Relaxed structures: P4/mbm Nb3Si2(100) on Fm-3m TaN(100)

2 cells of Nb3Si2(100) on 5 of TaN(100), with [001] along [01-3]; the film is strained by +3.3% and −0.8% in the plane and −0.8% along its normal. The learned potential PET-MAD placed the film on the substrate, for up to three pairs of terminations. DFT then relaxed up to 6 Å on each side of the interface, with the rest of the substrate held and the rest of the film rigid, and the same atoms of each slab alone.

The interface (30 N, 24 Nb, 16 Si and 30 Ta atoms), relaxed in r2SCAN+rVV10:
100
Lattice="3.1032 6.2063 0 -6.2063 3.1032 0 0 0 40.32" pbc="T T F"
N -3.381 3.003 7.236
N -0.277 3.003 7.236
N -3.381 6.106 7.236
N -0.277 6.106 7.236
N 2.826 6.106 7.236
Ta -1.831 1.448 7.598
Ta -4.934 4.551 7.598
Ta -1.831 4.551 7.598
Ta 1.272 4.551 7.598
Ta -1.831 7.654 7.598
Ta -3.341 3.025 9.523
Ta -0.238 3.025 9.523
Ta -3.341 6.128 9.523
Ta -0.238 6.128 9.523
Ta 2.865 6.128 9.523
N -1.789 1.476 9.774
N -4.892 4.58 9.774
N -1.789 4.58 9.774
N 1.314 4.58 9.774
N -1.789 7.683 9.774
N -3.404 3.011 11.778
N -0.301 3.011 11.778
N -3.404 6.114 11.778
N -0.301 6.114 11.778
N 2.802 6.114 11.778
Ta -1.844 1.462 11.989
Ta -4.947 4.565 11.989
Ta -1.844 4.565 11.989
Ta 1.259 4.565 11.989
Ta -1.844 7.668 11.989
Ta -3.186 3.01 13.984
Ta -0.413 3.008 14.014
Ta 2.865 5.982 13.99
Ta -0.236 6.126 14.025
Ta -3.354 6.318 14.012
N -4.89 4.573 14.115
N 1.154 4.523 14.227
N -1.866 4.733 14.17
N -1.638 7.736 14.225
N -1.755 1.317 14.264
N -3.425 2.993 16.224
N -0.079 3.059 16.203
N -3.334 5.976 16.199
N -0.246 6.114 16.232
N 2.783 6.243 16.23
Ta -1.762 4.411 16.298
Ta -4.926 4.538 16.35
Ta -1.786 1.642 16.441
Ta 1.463 4.595 16.404
Ta -1.933 7.634 16.387
N -4.734 4.503 18.41
N -1.849 4.611 18.388
Ta 2.998 6.073 18.44
N -1.898 1.414 18.54
Ta -0.377 3.101 18.451
N 1.199 4.66 18.479
Ta -3.325 6.177 18.484
N -1.676 7.748 18.505
Ta -0.353 6.202 19.081
Ta -3.312 2.983 19.162
Nb -0.893 1.432 20.571
Nb 1.127 4.382 20.62
Si -2.806 6.363 21.167
Si -4.536 3.299 21.326
Nb -1.82 3.864 21.76
Nb -0.303 7.064 21.844
Nb -4.947 5.444 22.775
Nb -3.41 8.531 22.758
Si -1.345 1.726 23.115
Si 0.204 4.822 23.051
Nb -2.136 5.985 23.832
Nb -3.668 2.91 23.864
Si 0.222 0.921 24.737
Si 1.775 4.032 24.731
Nb -0.818 3.399 25.09
Nb 0.732 6.491 25.096
Nb -3.942 4.955 26.055
Nb -2.391 8.058 26.055
Si -2.896 2.482 26.378
Si -1.345 5.585 26.378
Nb -0.564 1.331 27.226
Nb 0.987 4.434 27.226
Si -4.442 3.281 28.071
Si -2.89 6.384 28.071
Nb -1.824 3.898 28.368
Nb -0.272 7.001 28.368
Nb -4.96 5.473 29.347
Nb -3.408 8.576 29.347
Si -1.337 1.717 29.734
Si 0.215 4.82 29.734
Nb -3.665 2.882 30.532
Nb -2.113 5.985 30.532
Si 0.204 0.946 31.474
Si 1.756 4.049 31.474
Nb -0.872 3.424 31.669
Nb 0.679 6.528 31.669
Nb -3.745 4.859 32.5
Nb -2.193 7.962 32.5
Si -2.875 2.486 33.072
Si -1.323 5.589 33.072

The slab of Fm-3m TaN(100) alone (30 N and 30 Ta atoms), relaxed in r2SCAN+rVV10:
60
Lattice="3.1032 6.2063 0 -6.2063 3.1032 0 0 0 25.6" pbc="T T F"
N -3.381 3.003 7.031
N -0.277 3.003 7.031
N -3.381 6.106 7.031
N -0.277 6.106 7.031
N 2.826 6.106 7.031
Ta -1.831 1.448 7.392
Ta -4.934 4.551 7.392
Ta -1.831 4.551 7.392
Ta 1.272 4.551 7.392
Ta -1.831 7.654 7.392
Ta -3.341 3.025 9.317
Ta -0.238 3.025 9.317
Ta -3.341 6.128 9.317
Ta -0.238 6.128 9.317
Ta 2.865 6.128 9.317
N -1.789 1.476 9.569
N -4.892 4.58 9.569
N -1.789 4.58 9.569
N 1.314 4.58 9.569
N -1.789 7.683 9.569
N -3.404 3.011 11.572
N -0.301 3.011 11.572
N -3.404 6.114 11.572
N -0.301 6.114 11.572
N 2.802 6.114 11.572
Ta -1.844 1.462 11.783
Ta -4.947 4.565 11.783
Ta -1.844 4.565 11.783
Ta 1.259 4.565 11.783
Ta -1.844 7.668 11.783
Ta -0.022 0.14 13.756
Ta -3.123 3.241 13.756
Ta -0.022 3.242 13.756
Ta -3.123 6.347 13.756
Ta -0.022 6.346 13.756
N -1.588 1.681 14.107
N -4.69 4.784 14.107
N -1.588 4.784 14.106
N 1.515 4.784 14.106
N -1.588 7.889 14.106
N -0.096 0.079 16.044
N -3.2 3.181 16.044
N -0.096 3.18 16.044
N -3.199 6.282 16.044
N -0.096 6.283 16.045
Ta -1.654 1.624 16.305
Ta -4.756 4.727 16.305
Ta -1.653 4.726 16.305
Ta 1.45 4.726 16.305
Ta -1.654 7.829 16.305
Ta -0.083 0.086 18.239
Ta -3.188 3.191 18.239
Ta -0.084 3.188 18.239
Ta -3.189 6.292 18.239
Ta -0.084 6.293 18.239
N -1.634 1.637 18.647
N -4.737 4.74 18.648
N -1.633 4.741 18.645
N 1.469 4.741 18.647
N -1.633 7.844 18.646

The strained slab of P4/mbm Nb3Si2(100) alone (24 Nb and 16 Si atoms), relaxed in r2SCAN+rVV10:
40
Lattice="3.1032 6.2063 0 -6.2063 3.1032 0 0 0 25.6" pbc="T T F"
Nb -0.27 1.408 6.611
Nb 1.282 4.511 6.611
Si -4.177 3.363 7.066
Si -2.626 6.466 7.066
Nb -1.663 4.045 7.783
Nb -0.111 7.148 7.783
Nb -4.779 5.604 8.505
Nb -3.228 8.707 8.505
Si -1.135 1.841 8.969
Si 0.417 4.944 8.969
Nb -3.422 2.986 9.719
Nb -1.87 6.089 9.719
Si 0.492 1.029 10.583
Si 2.043 4.132 10.583
Nb -0.538 3.481 10.969
Nb 1.013 6.584 10.969
Nb -3.667 5.05 11.918
Nb -2.115 8.153 11.918
Si -2.621 2.577 12.242
Si -1.069 5.68 12.242
Nb -0.289 1.426 13.089
Nb 1.262 4.529 13.089
Si -4.167 3.376 13.934
Si -2.615 6.479 13.934
Nb -1.548 3.993 14.231
Nb 0.003 7.096 14.231
Nb -4.685 5.568 15.21
Nb -3.133 8.672 15.21
Si -1.062 1.812 15.598
Si 0.49 4.916 15.598
Nb -3.389 2.977 16.395
Nb -1.838 6.08 16.395
Si 0.479 1.041 17.337
Si 2.031 4.144 17.337
Nb -0.597 3.52 17.532
Nb 0.955 6.623 17.532
Nb -3.469 4.954 18.363
Nb -1.918 8.057 18.363
Si -2.6 2.581 18.935
Si -1.048 5.685 18.935

The interface (30 N, 24 Nb, 16 Si and 30 Ta atoms), relaxed in r2SCAN+rVV10:
100
Lattice="3.1032 6.2063 0 -6.2063 3.1032 0 0 0 40.32" pbc="T T F"
N -3.381 3.003 7.391
N -0.277 3.003 7.391
N -3.381 6.106 7.391
N -0.277 6.106 7.391
N 2.826 6.106 7.391
Ta -1.831 1.448 7.752
Ta -4.934 4.551 7.752
Ta -1.831 4.551 7.752
Ta 1.272 4.551 7.752
Ta -1.831 7.654 7.752
Ta -3.341 3.025 9.677
Ta -0.238 3.025 9.677
Ta -3.341 6.128 9.677
Ta -0.238 6.128 9.677
Ta 2.865 6.128 9.677
N -1.789 1.476 9.928
N -4.892 4.58 9.928
N -1.789 4.58 9.928
N 1.314 4.58 9.928
N -1.789 7.683 9.928
N -3.404 3.011 11.932
N -0.301 3.011 11.932
N -3.404 6.114 11.932
N -0.301 6.114 11.932
N 2.802 6.114 11.932
Ta -1.844 1.462 12.143
Ta -4.947 4.565 12.143
Ta -1.844 4.565 12.143
Ta 1.259 4.565 12.143
Ta -1.844 7.668 12.143
Ta -3.171 3.091 14.117
Ta 0.004 6.156 14.14
Ta -3.129 9.255 14.146
Ta 0.01 3.057 14.153
Ta -3.185 6.16 14.15
N -1.59 1.533 14.422
N -1.587 4.619 14.407
N -1.6 7.675 14.444
N -4.72 4.595 14.568
N 1.518 4.61 14.563
N -3.165 3.046 16.255
N -0.104 6.152 16.358
N -0.071 3.008 16.499
N 3.039 6.111 16.474
N -3.203 6.172 16.475
Ta -1.697 1.469 16.621
Ta -1.682 4.576 16.584
Ta 1.396 4.679 16.736
Ta -1.623 7.739 16.697
Ta -4.682 4.481 16.806
N -1.383 4.819 18.534
N -1.833 2.054 18.596
N -1.576 7.319 18.661
Ta -0.01 3.233 18.796
N 1.816 4.487 18.803
Ta -3.289 5.762 18.777
Ta 2.393 6.487 18.878
N -5.088 4.369 18.962
Ta -3.682 2.699 19.292
Ta -0.832 5.999 20.153
Nb 2.186 4.51 20.977
Nb -5.366 4.525 21.087
Si 1.276 7.119 21.219
Si -0.448 3.725 21.334
Nb -2.654 5.07 22.014
Nb -1.066 8.176 22.058
Si 2.797 6.171 22.947
Si 1.26 3.121 22.982
Nb 0.198 5.556 23.286
Nb -1.321 2.42 23.387
Nb -4.488 4.017 24.28
Nb -2.939 7.12 24.301
Si -1.888 4.669 24.572
Si -0.341 7.751 24.584
Nb 1.994 6.59 25.445
Nb 0.443 3.504 25.451
Si -3.457 5.435 26.296
Si -1.905 8.538 26.296
Nb -2.401 2.979 26.619
Nb -0.85 6.082 26.619
Nb 0.701 1.427 27.614
Nb 2.253 4.53 27.614
Si -0.353 3.883 27.938
Si 1.199 6.986 27.938
Nb -2.673 5.05 28.77
Nb -1.121 8.154 28.77
Si 1.2 3.114 29.636
Si 2.751 6.217 29.636
Nb -1.393 2.469 29.912
Nb 0.159 5.572 29.912
Nb -4.442 3.994 30.876
Nb -2.89 7.097 30.876
Si -1.861 4.644 31.228
Si -0.31 7.747 31.228
Nb 0.435 3.49 32.132
Nb 1.986 6.593 32.132
Nb -2.278 2.912 33.037
Si -3.382 5.403 32.957
Nb -0.726 6.015 33.037
Si -1.83 8.507 32.957

The strained slab of P4/mbm Nb3Si2(100) alone (24 Nb and 16 Si atoms), relaxed in r2SCAN+rVV10:
40
Lattice="3.1032 6.2063 0 -6.2063 3.1032 0 0 0 25.6" pbc="T T F"
Si -0.275 3.825 6.918
Nb -5.313 4.404 6.865
Si 1.277 6.928 6.918
Nb -3.762 7.507 6.866
Nb -2.624 4.999 7.746
Nb -1.072 8.102 7.746
Si 1.278 3.048 8.65
Si 2.83 6.151 8.65
Nb -1.28 2.388 9.05
Nb 0.272 5.491 9.05
Nb -4.434 3.964 9.965
Nb -2.883 7.067 9.965
Si -1.854 4.615 10.263
Si -0.302 7.718 10.263
Nb 0.476 3.45 11.128
Nb 2.028 6.554 11.128
Si -3.425 5.393 11.98
Si -1.873 8.496 11.98
Nb -2.37 2.937 12.303
Nb -0.818 6.04 12.303
Nb -5.473 4.488 13.298
Nb -3.922 7.591 13.298
Si -0.321 3.841 13.622
Si 1.23 6.944 13.622
Nb -2.641 5.008 14.454
Nb -1.09 8.111 14.454
Si 1.231 3.071 15.32
Si 2.783 6.175 15.32
Nb -1.361 2.427 15.596
Nb 0.19 5.53 15.596
Nb -4.41 3.952 16.56
Nb -2.859 7.055 16.56
Si -1.83 4.602 16.913
Si -0.278 7.705 16.913
Nb 0.467 3.448 17.816
Nb 2.018 6.551 17.816
Si -3.35 5.361 18.641
Si -1.798 8.465 18.641
Nb -2.246 2.87 18.721
Nb -0.695 5.973 18.721

The interface (30 N, 24 Nb, 16 Si and 30 Ta atoms), relaxed in r2SCAN+rVV10:
100
Lattice="3.1032 6.2063 0 -6.2063 3.1032 0 0 0 40.32" pbc="T T F"
N -3.381 3.003 7.442
N -0.277 3.003 7.442
N -3.381 6.106 7.442
N -0.277 6.106 7.442
N 2.826 6.106 7.442
Ta -1.831 1.448 7.803
Ta -4.934 4.551 7.803
Ta -1.831 4.551 7.803
Ta 1.272 4.551 7.803
Ta -1.831 7.654 7.803
Ta -3.341 3.025 9.728
Ta -0.238 3.025 9.728
Ta -3.341 6.128 9.728
Ta -0.238 6.128 9.728
Ta 2.865 6.128 9.728
N -1.789 1.476 9.979
N -4.892 4.58 9.979
N -1.789 4.58 9.979
N 1.314 4.58 9.979
N -1.789 7.683 9.979
N -3.404 3.011 11.983
N -0.301 3.011 11.983
N -3.404 6.114 11.983
N -0.301 6.114 11.983
N 2.802 6.114 11.983
Ta -1.844 1.462 12.194
Ta -4.947 4.565 12.194
Ta -1.844 4.565 12.194
Ta 1.259 4.565 12.194
Ta -1.844 7.668 12.194
Ta -3.349 2.833 14.193
Ta -0.066 3.006 14.188
Ta -3.532 6.12 14.196
Ta 2.96 6.088 14.203
Ta -0.245 6.275 14.217
N -1.796 4.551 14.338
N -1.614 1.478 14.39
N 1.271 4.738 14.416
N -4.834 4.435 14.503
N -1.919 7.569 14.475
N -3.332 3.089 16.346
N -0.285 2.999 16.413
N 2.872 6.091 16.43
N -3.273 6.163 16.399
Ta -1.865 1.426 16.539
N -0.221 6.038 16.487
Ta 1.332 4.41 16.571
Ta -1.841 4.615 16.581
Ta -4.876 4.613 16.737
Ta -1.718 7.731 16.686
N -1.527 1.508 18.553
Ta -3.371 2.872 18.564
N 1.324 4.647 18.613
N -1.598 4.382 18.661
Ta -3.474 6.011 18.669
Ta -0.226 6.229 18.846
N -2.113 7.725 18.804
N -5.016 4.321 18.952
Ta -0.026 2.943 19.326
Ta 2.666 6.156 19.514
Si -1.647 4.69 20.559
Si -2.967 1.742 20.79
Nb -4.152 4.107 21.107
Nb -2.363 7.152 21.114
Nb 0.501 5.657 21.923
Nb -0.925 2.568 22
Si -0.019 0.061 22.209
Si 1.612 3.269 22.186
Nb -2.291 5.121 23.147
Nb -3.874 2.027 23.171
Si -1.54 0.87 23.944
Si 0.038 3.991 23.952
Nb -5.158 4.637 24.302
Nb -3.603 7.739 24.314
Nb -2.039 3.077 25.28
Nb -0.486 6.172 25.284
Si -4.656 2.446 25.63
Si -3.106 5.541 25.619
Nb -0.75 0.484 26.462
Nb 0.801 3.588 26.462
Si -3.071 1.656 27.307
Si -1.519 4.759 27.307
Nb -4.125 4.111 27.627
Nb -2.573 7.214 27.627
Nb -0.994 2.55 28.578
Nb 0.558 5.654 28.578
Si -6.159 3.19 28.955
Si -4.608 6.293 28.955
Nb -3.868 2.046 29.814
Nb -2.316 5.15 29.814
Si -1.573 0.899 30.549
Si -0.022 4.002 30.549
Nb -5.175 4.638 31.029
Nb -3.623 7.741 31.029
Nb -2.063 3.084 31.794
Nb -0.511 6.187 31.794
Si -4.605 2.415 32.448
Si -3.053 5.518 32.448
Nb -0.764 0.482 32.883
Nb 0.787 3.585 32.883

The strained slab of P4/mbm Nb3Si2(100) alone (24 Nb and 16 Si atoms), relaxed in r2SCAN+rVV10:
40
Lattice="3.1032 6.2063 0 -6.2063 3.1032 0 0 0 25.6" pbc="T T F"
Si -3.055 1.76 6.644
Si -1.503 4.863 6.644
Nb -3.902 4.123 7.232
Nb -2.35 7.226 7.232
Nb -1.033 2.688 8.066
Nb 0.519 5.792 8.066
Si 0.027 0.219 8.206
Si 1.578 3.322 8.206
Nb -3.814 2.141 9.195
Nb -2.263 5.244 9.195
Si -1.494 0.98 9.99
Si 0.057 4.083 9.99
Nb -5.145 4.744 10.379
Nb -3.594 7.847 10.379
Nb -1.986 3.167 11.345
Nb -0.434 6.27 11.345
Si -4.613 2.538 11.668
Si -3.062 5.641 11.668
Nb -0.714 0.587 12.507
Nb 0.838 3.69 12.507
Si -3.034 1.758 13.352
Si -1.482 4.861 13.352
Nb -4.088 4.213 13.672
Nb -2.537 7.316 13.672
Nb -0.957 2.652 14.623
Nb 0.594 5.756 14.623
Si 0.084 0.189 14.999
Si 1.635 3.292 14.999
Nb -3.831 2.149 15.858
Nb -2.28 5.252 15.858
Si -1.537 1.001 16.594
Si 0.015 4.104 16.594
Nb -5.138 4.74 17.073
Nb -3.586 7.843 17.073
Nb -2.026 3.186 17.838
Nb -0.475 6.289 17.838
Si -4.568 2.517 18.493
Si -3.016 5.62 18.493
Nb -0.728 0.584 18.928
Nb 0.824 3.687 18.928
